Relaxed structures: amorphous SiO2/HfO2 with an oxide layer of 75% Gd and 25% Y

Each slab has the added oxide between SiO2 below and HfO2 above. Learned potentials melted, quenched and relaxed it. DFT then relaxed only its middle, for up to 12 steps.

A slab (Gd6Hf24O108Si24Y2), relaxed in r2SCAN:
164
Lattice="10.5 0 0 0 10.5 0 0 0 29" pbc="T T F"
O 5.556 5.339 5.161
O 2.915 6.08 5.188
O 3.831 10.454 5.201
O 4.749 7.971 5.282
O 6.627 9.704 5.305
O 1.243 9.675 5.436
O 7.293 3.114 5.713
Si 4.431 6.442 5.667
O 9.223 9.119 5.703
Si 5.069 9.499 5.74
O 1.045 4.351 5.822
O 0.517 7.113 5.82
Si 2.395 0.167 5.999
O 1.891 1.73 6.054
O 9.864 2.401 6.125
Si 1.555 5.878 6.078
Si 6.113 4.17 6.16
Si 0.204 8.68 6.212
Si 7.862 9.688 6.381
Si 0.844 2.901 6.558
O 4.822 3.277 6.632
Si 8.362 2.306 6.691
O 8.015 0.734 6.87
O 4.457 6.346 7.281
O 5.171 9.845 7.34
O 6.718 4.893 7.499
O 2.683 10.059 7.486
O 7.599 8.615 7.596
O 1.917 5.953 7.659
O 0.293 8.938 7.819
Si 4.509 2.993 8.212
O 8.348 3.036 8.162
O 0.941 3.118 8.172
Si 3.371 5.82 8.344
Si 4.021 10.445 8.321
O 3.85 1.557 8.411
Si 7.117 3.914 8.742
O 3.652 4.265 8.761
O 5.854 2.967 9.107
Si 7.667 8.258 9.158
Si 0.02 8.738 9.4
O 9.192 7.8 9.556
O 3.407 6.643 9.727
Si 0.722 3.282 9.801
O 6.673 7.131 9.768
O 4.169 9.949 9.812
O 7.317 9.669 9.859
O 7.542 4.699 10.055
O 10.192 10.159 10.071
O 0.23 4.756 10.218
O 1.222 8.04 10.237
O 10.048 2.244 10.312
O 2.088 2.924 10.563
Si 6.763 5.889 10.841
Si 2.572 7.423 10.913
Si 9.839 0.872 11.082
Gd 3.42 4.336 11.41
Si 4.202 9.966 11.447
Si 7.31 9.983 11.436
O 5.391 5.456 11.502
O 8.264 0.797 11.62
O 3.457 8.524 11.684
O 2.162 6.236 11.936
O 5.777 9.931 11.902
O 7.892 6.238 11.994
Gd 10.456 5.685 12.123
O 3.627 0.722 12.229
O 8.067 8.854 12.299
O 0.316 0.69 12.362
O 4.263 3.316 13.137
Si 7.984 7.451 13.099
O 9.491 7.223 13.645
O 0.605 4.378 13.653
Si 0.545 0.933 13.931
Hf 4.014 1.539 14.078
O 6.821 7.453 14.196
O 1.898 1.782 14.369
O 3.497 9.42 14.351
O 5.707 0.519 14.598
O 9.859 1.775 14.603
O 0.785 9.955 14.63
Gd 5.098 4.728 14.698
O 7.1 3.84 15.016
Gd 7.545 1.55 15.181
Hf 0.86 3.471 15.298
Y 5.412 8.737 15.259
Si 2.208 9.379 15.296
O 4.469 2.828 15.611
Gd 9.723 8.275 15.576
O 4.267 6.746 15.706
O 1.587 7.924 15.739
O 8.397 10.023 15.889
O 2.439 4.576 16.046
O 9.757 3.845 16.294
O 8.692 6.425 16.524
O 2.706 10.333 16.517
Hf 7.986 4.456 16.698
Hf 2.656 6.493 16.86
O 5.972 4.929 17.408
O 7.515 2.124 17.51
O 0.446 1.597 17.57
Y 4.114 3.555 17.646
O 5.433 8.989 17.56
Gd 9.175 0.343 17.814
O 0.767 5.78 17.808
O 10.126 8.584 17.891
O 4.737 1.426 17.998
Hf 3.784 10.098 18.162
O 2.631 8.237 18.289
Hf 9.431 6.603 18.381
O 3.288 5.54 18.523
O 8.306 4.889 18.725
O 2.53 3.175 19.096
Hf 6.3 1.579 19.183
O 7.736 7.299 19.202
O 7.531 10.446 19.218
Hf 6.433 5.425 19.327
O 2.348 0.065 19.437
Hf 1.147 1.777 19.356
Hf 1.573 4.958 19.444
Hf 6.399 8.742 19.371
Hf 1.08 8.867 19.378
O 5.597 3.517 19.714
O 10.384 0.026 19.84
O 0.133 3.523 19.894
O 0.268 6.98 19.938
O 5.301 7.028 19.881
O 5.109 10.357 19.89
O 1.227 1.741 21.498
O 6.477 1.741 21.496
O 1.229 5.241 21.5
O 6.478 5.243 21.498
O 1.231 8.736 21.503
O 6.479 8.739 21.499
O 3.951 1.749 21.692
O 9.2 1.74 21.69
O 9.201 5.244 21.694
O 3.949 5.252 21.694
O 3.951 8.746 21.693
O 9.203 8.741 21.693
Hf 5.066 3.5 21.98
Hf 10.316 3.492 21.98
Hf 5.068 6.998 21.982
Hf 10.32 6.993 21.985
Hf 5.066 10.497 21.979
Hf 10.316 10.492 21.981
Hf 2.48 1.747 23.082
Hf 7.728 1.74 23.08
Hf 2.48 5.248 23.086
Hf 7.731 5.242 23.083
Hf 2.483 8.745 23.087
Hf 7.732 8.741 23.083
O 1.184 3.498 23.456
O 3.627 3.499 23.506
O 6.434 3.496 23.454
O 8.876 3.489 23.504
O 1.189 6.992 23.461
O 3.632 7 23.513
O 6.439 6.993 23.456
O 8.881 6.993 23.511
O 1.185 10.497 23.455
O 3.626 10.499 23.504
O 6.433 10.495 23.454
O 8.876 10.491 23.505

A slab (Gd6Hf24O108Si24Y2), relaxed in r2SCAN:
164
Lattice="10.5 0 0 0 10.5 0 0 0 29" pbc="T T F"
O 7.792 6.409 5.158
O 9.318 0.576 5.272
O 4.4 3.028 5.348
O 6.5 4.325 5.311
O 5.131 6.697 5.266
O 0.735 9.336 5.296
O 9.634 3.344 5.442
O 1.735 3.892 5.533
O 7.236 1.981 5.597
O 10.344 5.91 5.649
O 2.828 7.731 5.555
Si 6.416 5.857 5.733
Si 8.843 1.992 5.932
Si 5.953 2.95 5.913
O 9.013 8.357 5.912
Si 9.833 9.723 6.008
Si 0.259 4.372 6.053
Si 9.035 6.769 6.114
Si 2.049 9.017 6.153
Si 3.193 3.701 6.261
O 2.794 10.474 6.261
Si 3.943 6.858 6.369
O 3.531 5.275 6.742
O 3.059 2.506 7.384
O 6.294 5.914 7.362
O 9.304 1.963 7.501
O 5.747 2.725 7.502
Si 2.815 0.906 7.613
O 4.352 7.884 7.605
O 1.593 8.544 7.636
O 9.842 10.011 7.608
O 0.318 4.396 7.68
O 8.743 6.346 7.686
Si 10.226 0.905 8.335
O 1.346 0.961 8.304
O 3.918 0.04 8.499
Si 7.461 5.685 8.464
O 7.516 4.09 8.781
Si 4.098 8.904 8.86
Si 6.234 3.115 9
O 1.237 6.343 9.032
Si 1.359 7.936 9.132
Si 0.734 4.815 9.179
O 7.205 9.682 9.593
O 6.687 1.755 9.665
O 7.29 6.777 9.668
O 2.82 8.362 9.748
O 9.696 0.965 9.808
O 1.881 3.889 9.886
O 5.241 4.022 9.918
O 5.152 8.341 9.978
O 9.984 4.631 10.243
Si 6.784 8.233 10.248
O 0.318 8.515 10.206
Si 6.739 0.429 10.584
O 5.385 0.237 11.401
Si 9.471 0.869 11.385
Si 2.389 3.741 11.455
Si 5.173 4.604 11.485
O 7.902 0.729 11.704
Si 10.07 3.972 11.734
O 3.528 4.917 11.658
O 5.754 6.068 11.809
O 7.16 8.335 11.781
O 2.895 2.299 11.94
O 9.966 2.344 11.896
Gd 3.656 7.458 11.868
Si 0.611 8.501 11.88
O 1.543 7.01 12.033
O 10.407 10.258 12.036
O 1.076 4.145 12.385
O 5.719 3.518 12.486
O 1.999 9.228 12.539
O 9.013 4.603 12.754
Gd 7.927 6.677 12.813
O 9.956 7.881 12.922
Y 5.156 1.585 13.078
Gd 1.664 0.802 13.248
O 3.88 7.508 14.015
O 3.573 0.924 14.34
Gd 1.226 7.431 14.437
O 10.496 1.464 14.612
Y 9.812 3.573 14.749
O 6.524 1.817 14.86
O 7.02 6.775 14.903
O 10.147 5.773 15.132
O 1.633 9.58 15.332
Hf 4.976 6.93 15.478
O 9.701 8.356 15.784
O 3.009 6.001 15.894
O 5.115 4.538 15.952
Hf 8.701 6.759 16.129
O 2.597 3.329 16.207
O 8.154 4.062 16.165
O 5.125 8.854 16.155
Gd 3.47 10.451 16.194
Gd 10.375 10.462 16.199
Hf 6.397 2.886 16.355
Si 3.56 4.603 16.476
O 0.071 2.849 16.936
O 4.871 1.808 17.352
O 7.867 2.081 17.646
O 4.833 6.818 17.632
O 1.621 0.791 17.668
O 7.508 7.73 17.65
O 9.194 5.732 17.915
Hf 1.876 2.951 18.017
Hf 9.225 3.667 18.01
Hf 5.658 8.663 18.093
O 3.559 4.471 18.168
O 1.229 8.464 18.54
O 3.997 9.826 18.561
O 0.853 4.545 18.736
O 9.759 10.414 18.822
O 6.543 10.263 18.907
O 6.603 5.028 19.047
Hf 4.738 1.093 19.196
Hf 1.014 6.516 19.248
Hf 7.894 6.552 19.245
Hf 8.076 0.991 19.299
Hf 4.717 5.763 19.281
Hf 1.135 10.214 19.273
O 2.877 2.028 19.648
O 9.508 2.514 19.703
O 2.887 6.844 19.792
O 6.085 7.476 19.804
O 6.341 2.125 19.857
O 9.757 7.285 19.869
O 1.039 0.877 21.4
O 4.537 0.878 21.399
O 8.038 0.879 21.401
O 1.039 6.129 21.392
O 4.54 6.13 21.391
O 8.041 6.13 21.393
O 1.04 3.404 21.59
O 4.536 3.404 21.587
O 8.038 3.406 21.589
O 1.039 8.656 21.589
O 4.544 8.657 21.588
O 8.042 8.659 21.586
Hf 2.788 2.287 21.882
Hf 6.287 2.29 21.879
Hf 9.788 2.289 21.881
Hf 2.792 7.541 21.872
Hf 6.292 7.541 21.872
Hf 9.79 7.541 21.875
Hf 1.04 4.877 22.977
Hf 4.538 4.877 22.975
Hf 8.039 4.878 22.977
Hf 1.04 10.124 22.983
Hf 4.542 10.125 22.982
Hf 8.041 10.125 22.983
O 2.788 6.17 23.344
O 6.289 6.173 23.347
O 9.792 6.171 23.349
O 2.787 0.918 23.358
O 6.285 0.922 23.355
O 9.791 0.92 23.355
O 2.79 3.728 23.406
O 6.287 3.732 23.401
O 9.788 3.73 23.404
O 2.792 8.975 23.402
O 6.294 8.978 23.404
O 9.788 8.976 23.407

A slab (Gd6Hf24O108Si24Y2), relaxed in r2SCAN:
164
Lattice="10.5 0 0 0 10.5 0 0 0 29" pbc="T T F"
O 3.676 7.601 5.298
O 3.082 10.198 5.431
O 5.307 5.463 5.513
O 2.122 2.226 5.594
O 2.661 4.949 5.588
O 0.123 4.007 5.789
O 5.762 9.239 5.804
Si 3.829 6.07 5.895
O 0.396 0.261 6.022
O 7.866 4.524 6.047
O 7.292 7.121 6.038
Si 4.127 9.036 5.977
O 8.884 2.026 6.147
O 8.358 9.813 6.101
Si 1.979 0.696 6.17
Si 1.704 3.715 6.151
Si 6.698 5.622 6.394
Si 9.169 3.607 6.472
Si 7.172 8.71 6.47
Si 9.377 0.523 6.6
O 3.804 6.419 7.478
O 4.008 9.13 7.593
O 2.336 0.606 7.765
O 1.901 3.538 7.754
O 6.119 5.39 7.946
O 9.402 3.874 8.057
O 7.287 8.563 8.104
O 9.405 0.626 8.227
O 8.967 6.445 8.341
Si 3.455 10.267 8.589
Si 4.685 5.792 8.669
Si 9.754 5.168 8.962
O 0.86 5.498 9.014
Si 8.414 7.812 9.015
O 4.608 0.813 9.111
Si 2.071 4.354 9.126
O 3.675 4.67 9.272
O 9.415 8.977 9.476
Si 8.896 0.034 9.629
O 7.291 0.374 9.698
O 4.75 6.982 9.763
O 3.063 9.273 9.843
Si 5.757 0.336 10.228
O 1.688 3.491 10.44
O 9.191 4.804 10.43
O 7.653 7.353 10.366
Si 4.212 8.304 10.534
O 5.489 9.293 10.666
O 9.531 0.527 11.045
O 5.633 1.184 11.615
O 2.498 5.516 11.888
Si 1.769 4.069 11.957
Si 9.293 4.942 12.023
Si 7.792 7.533 11.954
O 3.669 7.859 12.004
O 8.982 6.484 12.443
O 8.526 8.948 12.39
Si 9.107 0.005 12.546
O 0.267 4.457 12.529
O 0.996 7.687 12.539
Si 2.393 6.973 12.634
O 6.485 7.202 12.751
O 8.399 3.974 12.929
O 7.816 0.867 13.017
O 2.26 2.927 12.954
Si 6.197 0.8 13.107
O 4.528 4.471 13.736
O 10.245 10.426 13.675
O 5.573 9.968 13.792
Gd 6.572 4.003 14.122
O 5.749 1.911 14.228
O 2.874 6.896 14.183
Gd 4.97 7.704 14.234
Gd 10.058 8.084 14.155
Hf 3.275 3.337 14.635
Y 10.103 3.786 14.782
O 10.021 5.974 15.151
O 3.309 1.402 15.333
O 1.738 4.356 15.288
O 6.228 5.958 15.292
Gd 1.285 0.398 15.662
Hf 5.063 0.388 15.711
O 8.244 8.389 15.679
O 4.159 9.142 15.833
O 0.803 8.608 15.925
O 7.886 3.877 15.982
O 0.163 2.205 16.095
Gd 1.829 6.429 16.136
O 7.008 0.198 16.312
O 4.516 4.028 16.418
Si 5.215 5.512 16.487
Gd 8.307 6.274 16.493
O 4.196 6.728 16.588
Si 7.687 9.35 16.892
O 6.446 8.45 17.597
O 4.738 0.149 17.726
O 9.938 7.072 17.742
O 6.222 5.347 17.783
O 1.702 10.322 17.762
Hf 4.332 8.613 17.869
O 9.051 9.713 17.856
O 2.408 2.286 18.02
Hf 7.562 3.503 18.02
O 9.195 4.756 18.034
O 2.323 4.977 18.024
O 2.394 7.749 18.042
Y 0.444 3.262 18.185
Hf 0.556 8.641 18.19
O 8.791 2.09 18.434
O 5.834 2.491 18.381
Hf 3.923 3.401 18.465
O 4.438 7.152 19.364
Hf 9.268 0.507 19.51
Hf 5.513 0.744 19.519
Hf 2.214 0.793 19.474
Hf 9.601 6.076 19.57
Hf 2.507 6.221 19.556
O 0.485 1.745 19.72
Hf 6.174 6.164 19.695
O 7.829 7.104 19.666
O 0.732 7.236 19.837
O 3.922 1.931 19.935
O 7.365 4.438 19.944
O 0.423 9.775 19.936
O 4.001 9.789 19.881
O 7.375 10.417 19.92
O 0.518 4.632 20.024
O 4.049 4.686 19.986
O 2.256 0.493 21.625
O 5.756 0.496 21.619
O 9.247 0.495 21.621
O 2.258 5.745 21.629
O 5.76 5.748 21.631
O 9.249 5.746 21.633
O 2.26 3.216 21.818
O 5.757 3.219 21.823
O 9.255 3.22 21.821
O 2.259 8.466 21.82
O 5.762 8.465 21.824
O 9.258 8.466 21.82
Hf 0.508 4.333 22.11
Hf 4.009 4.332 22.111
Hf 7.506 4.336 22.114
Hf 0.507 9.581 22.106
Hf 4.011 9.58 22.104
Hf 7.508 9.582 22.105
Hf 2.258 1.743 23.208
Hf 5.756 1.742 23.207
Hf 9.254 1.745 23.207
Hf 2.259 6.996 23.212
Hf 5.76 6.995 23.217
Hf 9.257 6.996 23.216
O 0.5 0.448 23.577
O 4.01 0.446 23.578
O 7.503 0.449 23.579
O 0.509 2.889 23.63
O 4.005 2.888 23.637
O 7.506 2.891 23.637
O 0.509 5.699 23.584
O 4.008 5.698 23.586
O 7.505 5.699 23.595
O 0.509 8.142 23.635
O 4.009 8.14 23.635
O 7.511 8.144 23.639

A slab (Gd6Hf24O108Si24Y2), relaxed in r2SCAN:
164
Lattice="10.5 0 0 0 10.5 0 0 0 29" pbc="T T F"
O 2.317 4.683 5.108
O 4.77 3.497 5.301
O 10.159 4.002 5.27
O 4.715 6.122 5.378
O 7.372 3.883 5.66
Si 3.841 4.795 5.7
O 1.594 2.268 5.881
Si 1.159 3.825 5.896
O 6.919 7.622 5.912
O 6.469 1.469 6.133
Si 6.066 3.047 6.184
Si 8.874 3.632 6.221
O 2.811 0.039 6.254
O 8.157 9.908 6.254
Si 5.41 7.195 6.388
O 8.982 2.022 6.515
O 4.389 8.449 6.456
O 9.612 7.793 6.668
Si 7.846 0.887 6.811
Si 8.081 8.376 6.796
Si 2.26 1.358 7.03
Si 3.17 9.232 7.147
O 3.602 4.779 7.299
O 1.856 8.238 7.314
O 1.033 4.197 7.483
O 8.996 4.578 7.544
O 3.384 2.216 7.842
O 5.712 3.369 7.756
Si 0.318 7.854 7.789
O 5.585 6.609 7.903
O 1.217 0.791 8.133
Si 4.162 3.597 8.241
O 7.768 0.681 8.396
Si 10.361 4.846 8.397
O 7.567 8.204 8.355
O 3.718 9.927 8.523
O 0.245 6.421 8.563
O 10.392 9.069 8.765
Si 6.454 7.289 9.063
Si 0.556 10.494 9.369
O 5.496 0.53 9.649
Si 7.038 0.938 9.837
O 10.354 4.075 9.774
Si 4.633 9.69 9.835
O 4.408 3.744 9.851
O 7.301 6.217 9.934
O 5.485 8.284 9.866
O 6.906 2.524 10.24
O 9.914 0.84 10.311
O 1.666 10.097 10.393
Si 5.571 3.232 10.933
O 7.51 10.472 11.063
O 4.054 9.702 11.334
Si 10.374 4.247 11.364
Si 7.459 5.549 11.407
O 6.208 4.582 11.654
O 8.894 4.857 11.714
O 0.364 7.813 11.734
Gd 9.006 9.008 11.731
O 1.07 5.222 11.829
Si 9.948 1.375 11.928
O 0.254 2.784 11.955
O 4.973 2.281 12.069
O 7.435 6.915 12.331
Gd 2.06 9.396 12.326
Si 1.091 6.648 12.613
O 10.469 0.027 12.665
O 8.645 1.848 12.847
Gd 5.176 0.327 12.892
O 2.561 7.211 13.028
Si 7.035 7.612 13.758
O 8.044 8.909 13.751
O 5.539 8.154 13.907
O 3.249 10.413 13.884
O 0.2 6.464 13.964
Si 7.97 2.094 14.303
O 6.744 1.018 14.448
O 7.585 3.622 14.634
O 7.452 6.674 15.004
Gd 3.812 7.201 15.144
O 2.244 5.464 15.378
Si 0.924 6.482 15.421
O 8.864 1.561 15.604
O 1.619 7.954 15.708
Gd 7.69 9.956 15.721
Hf 7.111 4.999 15.949
O 5.15 5.293 15.927
Y 2.726 10.496 15.913
O 4.224 1.736 16.112
O 1.288 1.839 16.084
Y 2.712 3.466 16.14
O 10.264 5.829 16.342
O 4.387 9.127 16.387
O 9.689 9.866 16.559
Hf 10.16 1.423 17.146
O 6.496 3.453 17.633
O 6.596 0.012 17.715
Hf 5.279 1.771 17.735
O 8.027 5.471 17.746
O 1.406 4.046 17.806
O 3.574 7.098 17.857
O 1.38 10.4 17.85
O 6.195 7.254 18.045
O 9.379 3.132 18.205
Hf 10.229 5.165 18.208
Gd 4.923 5.327 18.218
Hf 10.42 8.967 18.2
O 3.87 3.197 18.292
O 0.643 7.09 18.333
Hf 4.88 8.757 18.274
O 4.117 0.393 18.65
O 9.432 0.457 18.869
O 8.666 8.521 19.029
Hf 7.732 3.719 19.324
Hf 7.593 6.87 19.46
Hf 2.335 7.025 19.491
Hf 7.635 10.436 19.501
Hf 2.396 0.004 19.587
Hf 2.332 3.7 19.551
O 6.72 1.825 19.78
O 3.472 5.37 19.835
O 3.487 8.722 19.75
O 8.941 5.34 19.887
O 1.532 1.835 19.95
O 1.005 5.235 20
O 6.347 5.216 19.958
O 6.319 8.892 19.997
O 1.005 8.957 20
O 2.287 0.067 21.619
O 7.538 0.06 21.627
O 2.284 3.569 21.623
O 7.535 3.566 21.626
O 2.28 7.076 21.621
O 7.532 7.065 21.625
O 5.012 0.067 21.819
O 10.261 0.068 21.814
O 5.012 3.567 21.82
O 10.259 3.569 21.815
O 5.007 7.067 21.817
O 10.256 7.069 21.814
Hf 0.877 1.818 22.104
Hf 6.127 1.816 22.112
Hf 0.873 5.321 22.105
Hf 6.124 5.319 22.111
Hf 0.876 8.819 22.103
Hf 6.125 8.817 22.11
Hf 3.54 0.066 23.204
Hf 8.795 0.064 23.206
Hf 3.54 3.566 23.207
Hf 8.792 3.566 23.207
Hf 3.537 7.068 23.205
Hf 8.79 7.067 23.207
O 2.248 1.819 23.576
O 4.688 1.816 23.633
O 7.501 1.819 23.582
O 9.941 1.816 23.627
O 2.244 5.322 23.576
O 4.685 5.318 23.633
O 7.498 5.319 23.581
O 9.938 5.318 23.63
O 2.247 8.823 23.576
O 4.688 8.815 23.632
O 7.498 8.816 23.583
O 9.94 8.817 23.63

A slab (Gd6Hf24O108Si24Y2), relaxed in r2SCAN:
164
Lattice="10.5 0 0 0 10.5 0 0 0 29" pbc="T T F"
O 1.498 8.148 5.233
O 9.318 9.075 5.334
O 4.139 8.991 5.362
O 6.758 9.815 5.602
O 3.448 6.298 5.652
Si 2.994 7.885 5.835
Si 0.307 8.926 6.024
O 0.81 10.486 6.127
Si 5.265 9.789 6.288
Si 8.231 9.89 6.261
O 5.073 0.924 6.463
O 8.931 0.849 6.652
O 4.364 3.748 6.693
O 0.397 2.699 6.905
Si 3.603 5.219 6.913
Si 0.012 1.104 7.015
Si 4.455 2.186 7.3
O 2.082 4.79 7.344
O 2.825 8.132 7.443
O 10.45 8.149 7.442
O 2.952 1.601 7.498
O 5.263 8.869 7.666
O 8.076 9.159 7.694
Si 1.056 3.74 8.013
O 4.382 6.175 8.021
O 8.307 6.559 8.113
Si 4.171 7.804 8.302
Si 9.045 8.014 8.271
O 0.596 0.721 8.513
O 5.297 2.321 8.699
Si 2.056 1.378 8.831
O 6.665 4.502 8.814
O 10.365 4.466 8.82
O 1.805 2.932 9.226
Si 7.6 5.753 9.38
Si 5.839 3.438 9.733
O 9.258 8.305 9.828
O 4.094 7.971 9.863
O 2.761 0.584 10.039
Si 9.953 4.201 10.358
O 6.778 6.74 10.42
O 8.664 5.163 10.451
O 4.593 4.102 10.611
O 1.127 9.149 10.575
O 9.749 2.741 10.925
O 6.865 2.844 10.878
Si 10.199 8.6 11.075
O 0.675 4.794 11.293
Si 2.19 10.174 11.274
Si 3.752 7.773 11.415
O 2.538 6.713 11.571
O 10.453 7.225 11.868
O 3.436 9.299 11.884
Si 6.517 6.587 12.039
Si 3.996 3.765 12.112
Si 1.112 6.135 12.07
O 9.422 9.606 12.095
O 2.682 2.918 12.195
O 5.012 7.21 12.252
Si 6.71 3.403 12.398
O 6.597 5.006 12.396
O 1.457 0.403 12.467
Gd 0.623 2.406 12.575
O 5.229 2.804 12.805
O 7.399 7.294 13.192
O 3.939 4.82 13.369
O 7.761 3.03 13.601
O 1.172 5.737 13.619
Si 9.569 9.814 13.681
O 9.843 0.811 14.205
O 2.88 8.246 14.234
O 0.083 8.703 14.318
O 8.137 9.581 14.457
O 0.364 3.203 14.66
O 2.752 1.406 14.922
Y 4.118 3.002 14.902
Gd 3.581 6.247 14.998
O 5.581 1.323 15.136
Si 7.712 3.73 15.124
Hf 7.133 7.758 15.146
Si 1.469 8.322 15.053
Gd 3.904 10.143 15.061
Hf 0.534 5.025 15.335
O 8.865 4.867 15.42
O 6.16 4.071 15.482
Hf 7.304 0.627 15.552
O 5.549 6.86 15.626
O 6.016 9.421 15.62
Gd 0.807 1.323 15.817
O 1.415 6.92 15.815
O 2.418 4.365 15.865
O 1.83 9.571 16.059
O 8.104 2.488 16.177
O 7.913 8.034 17.029
O 7.597 0.148 17.541
O 3.817 2.709 17.493
O 3.818 0.027 17.622
O 0.634 2.666 17.612
O 0.479 5.246 17.603
O 3.737 7.976 17.717
O 0.227 0.083 17.791
Gd 5.622 4.105 17.753
O 7.497 5.209 17.809
O 3.828 5.365 17.763
Gd 5.649 9.095 17.843
Y 9.219 3.928 17.851
O 0.398 8.046 17.913
Hf 2.264 3.971 17.994
Hf 2.144 9.118 18.145
Hf 9.231 9.09 18.148
O 5.874 2.322 19.046
Hf 3.986 1.347 19.128
Hf 0.477 1.384 19.306
O 9.078 2.289 19.272
Hf 0.417 6.506 19.3
Hf 3.925 6.605 19.308
O 5.801 7.547 19.311
Hf 7.427 1.136 19.384
Hf 7.427 6.369 19.375
O 2.261 2.437 19.477
O 9.043 7.62 19.488
O 2.151 7.656 19.617
O 2.111 5.136 19.716
O 2.129 10.424 19.706
O 5.684 10.4 19.727
O 5.642 5.123 19.801
O 9.264 5.121 19.78
O 9.068 10.281 19.796
O 0.416 1.032 21.412
O 3.901 1.025 21.406
O 7.421 1.027 21.411
O 0.418 6.282 21.406
O 3.917 6.278 21.409
O 7.399 6.281 21.411
O 3.91 3.749 21.593
O 0.411 3.759 21.609
O 7.406 3.754 21.599
O 0.416 9.005 21.598
O 3.914 9.001 21.601
O 7.418 9.005 21.608
Hf 2.164 4.872 21.89
Hf 5.656 4.874 21.894
Hf 9.159 4.87 21.892
Hf 2.165 10.122 21.892
Hf 5.664 10.116 21.89
Hf 9.168 10.123 21.898
Hf 0.412 2.286 22.995
Hf 3.908 2.285 22.987
Hf 7.409 2.288 22.989
Hf 0.416 7.538 22.989
Hf 3.913 7.534 22.993
Hf 7.412 7.534 22.995
O 2.16 0.994 23.367
O 5.659 0.994 23.354
O 9.166 0.996 23.369
O 2.166 3.436 23.418
O 5.656 3.434 23.418
O 9.154 3.435 23.417
O 2.166 6.245 23.361
O 5.659 6.242 23.372
O 9.161 6.245 23.358
O 2.163 8.687 23.419
O 5.663 8.684 23.42
O 9.168 8.684 23.421

A slab (Gd6Hf24O108Si24Y2), relaxed in r2SCAN:
164
Lattice="10.5 0 0 0 10.5 0 0 0 29" pbc="T T F"
O 9.98 6.447 5.04
O 8.835 9.25 5.061
O 1.002 4.284 5.386
O 8.344 1.584 5.467
Si 9.176 7.733 5.678
O 4.013 0.08 5.842
O 3.7 4.014 5.804
O 8.813 4.104 5.782
O 5.351 8.254 5.834
O 2.123 1.965 5.907
Si 10.143 5.045 5.88
O 7.734 7.048 5.871
Si 8.335 0.041 5.99
O 6.27 3.27 6.052
Si 2.203 3.553 6.212
Si 7.845 2.907 6.303
O 1.362 9.98 6.266
O 6.756 10.362 6.329
O 5.545 5.747 6.422
Si 2.582 0.539 6.494
Si 5.262 9.753 6.458
Si 5.084 4.227 6.62
Si 6.294 7.138 6.552
O 10.095 8.07 6.975
O 9.394 0.018 7.245
Si 0.196 9.522 7.331
O 10.331 5.324 7.483
O 1.98 3.914 7.8
O 7.871 2.614 7.918
O 4.989 9.603 8.045
O 2.798 0.661 8.093
O 6.611 7.559 8.099
O 4.756 4.007 8.19
Si 0.583 4.335 8.53
O 10.26 2.956 8.702
O 0.914 9.46 8.779
Si 5.46 8.396 9.007
Si 8.874 2.329 9.148
O 4.034 7.511 9.157
Si 2.088 10.446 9.386
O 8.961 0.795 9.637
Si 4.713 3.954 9.806
O 0.756 5.017 9.937
O 1.638 1.206 10.3
O 3.27 3.404 10.307
O 5.048 5.441 10.321
O 5.753 9.024 10.428
O 2.971 9.514 10.438
O 8.428 3.108 10.536
Si 3.205 7.869 10.499
O 5.82 3.062 10.641
O 9.479 6.826 10.654
O 1.717 7.279 10.689
Si 0.471 6.261 10.915
O 8.311 9.117 10.988
Si 8.549 0.192 11.091
Si 2.554 2.213 11.201
O 7.072 0.955 11.412
Si 7.14 2.627 11.459
O 6.888 6.821 11.585
Si 8.355 7.588 11.606
Si 5.388 6.198 11.708
O 4.129 7.382 11.817
O 3.78 1.478 11.929
Gd 5.105 10.271 12.191
O 9.525 0.676 12.275
O 1.682 2.864 12.392
O 0.542 5.569 12.362
O 7.585 3.044 12.941
Gd 10.03 3.089 12.933
O 5.07 5.258 12.965
O 8.913 7.711 13.072
Gd 3.969 3.383 13.661
Si 1.07 5.682 13.928
O 5.366 1.386 14.019
O 2.591 5.11 14.032
O 4.4 9.277 14.034
Gd 9.548 9.543 14.054
Y 3.782 7.112 14.423
O 1.282 7.19 14.435
O 10.447 4.683 14.543
O 7.499 10.046 14.685
O 9.831 1.935 14.801
Y 7.469 1.782 14.979
O 1.136 9.804 15.088
O 5.772 6.65 15.405
Hf 4.606 0.194 15.474
O 2.964 1.345 15.603
O 9.377 7.878 15.681
O 4.461 3.95 15.831
Hf 0.788 1.092 15.959
O 7.57 3.873 16.14
Gd 7.29 8.277 16.16
Hf 0.692 8.128 16.341
O 1.342 3.126 16.435
O 2.877 7.897 16.398
O 6.034 1.227 16.494
O 9.695 10.325 16.477
Gd 9.92 4.333 16.693
Hf 6.117 5.123 16.651
O 5.151 9.046 16.795
Hf 3.22 2.966 17.057
O 0.613 6.156 17.133
Si 4.041 8.05 17.514
O 7.39 6.38 17.655
O 4.467 6.472 17.861
O 0.707 1.159 17.968
O 4.122 1.365 17.999
O 8.139 1.527 17.989
Hf 6.281 2.004 18.302
Hf 9.378 0.003 18.406
O 5.561 3.94 18.363
O 0.397 8.404 18.36
O 7.923 8.998 18.508
O 2.876 3.795 18.831
O 3.623 8.884 18.836
O 0.059 4.235 18.893
Hf 0.628 6.479 19.087
Hf 7.596 7.274 19.448
Hf 0.762 2.484 19.537
Hf 4.174 5.263 19.496
Hf 3.957 0.169 19.571
O 5.819 0.888 19.897
O 2.464 6.247 19.923
O 9.329 6.523 19.949
O 2.361 1.183 20.049
O 9.744 1.231 20.005
O 5.897 6.337 20.036
O 0.666 2.578 21.621
O 4.164 2.577 21.624
O 7.669 2.581 21.627
O 0.671 7.827 21.634
O 4.18 7.83 21.632
O 7.675 7.832 21.637
O 0.671 0.053 21.815
O 4.171 0.054 21.822
O 7.671 0.058 21.828
O 0.671 5.306 21.82
O 4.171 5.307 21.819
O 7.67 5.308 21.826
Hf 2.42 1.172 22.106
Hf 5.92 1.172 22.113
Hf 9.422 1.173 22.109
Hf 2.421 6.423 22.114
Hf 5.922 6.424 22.118
Hf 9.422 6.426 22.119
Hf 0.668 3.836 23.204
Hf 4.167 3.837 23.206
Hf 7.669 3.838 23.21
Hf 0.673 9.091 23.211
Hf 4.172 9.089 23.213
Hf 7.672 9.09 23.218
O 2.417 2.547 23.574
O 5.918 2.547 23.58
O 9.42 2.549 23.578
O 2.42 4.987 23.635
O 5.916 4.986 23.642
O 9.421 4.988 23.639
O 2.424 7.798 23.583
O 5.923 7.8 23.588
O 9.423 7.799 23.591
O 2.419 10.24 23.637
O 5.919 10.24 23.642
O 9.426 10.241 23.639
